Relaxed crystal structures

PaTaO5 (Pma2), relaxed in r2SCAN:
{"group": "Pma2", "cell": {"a": 7.553, "b": 6.462, "c": 4.112}, "sites": [["Pa", "2c", 0.25, 0.0475, 0], ["Ta", "2b", 0, 0.5, 0.0838], ["O", "2c", 0.25, 0.4152, 0.0197], ["O", "4d", 0.9582, 0.1979, 0.0131], ["O", "2c", 0.25, 0.0503, 0.5004], ["O", "2b", 0, 0.5, 0.5209]]}

UTaO5 (Pma2), relaxed in r2SCAN:
{"group": "Pma2", "cell": {"a": 7.505, "b": 6.454, "c": 4.066}, "sites": [["U", "2c", 0.25, 0.0416, 0], ["Ta", "2b", 0, 0.5, 0.0746], ["O", "2c", 0.25, 0.4137, 0.0132], ["O", "4d", 0.9561, 0.1962, 0.01], ["O", "2c", 0.25, 0.0476, 0.4999], ["O", "2b", 0, 0.5, 0.5184]]}

CsTaO3 (P4mm), relaxed in r2SCAN:
{"group": "P4mm", "cell": {"a": 3.823, "c": 6.181}, "sites": [["Cs", "1a", 0, 0, 0], ["Ta", "1b", 0.5, 0.5, 0.4889], ["O", "1b", 0.5, 0.5, 0.7782], ["O", "2c", 0.5, 0, 0.4066]]}

PaTaO5 (Pma2), relaxed in PBEsol:
{"group": "Pma2", "cell": {"a": 7.53, "b": 6.437, "c": 4.098}, "sites": [["Pa", "2c", 0.25, 0.0484, 0], ["Ta", "2b", 0, 0.5, 0.081], ["O", "2c", 0.25, 0.4143, 0.0174], ["O", "4d", 0.9584, 0.1968, 0.0122], ["O", "2c", 0.25, 0.0505, 0.5], ["O", "2b", 0, 0.5, 0.5216]]}
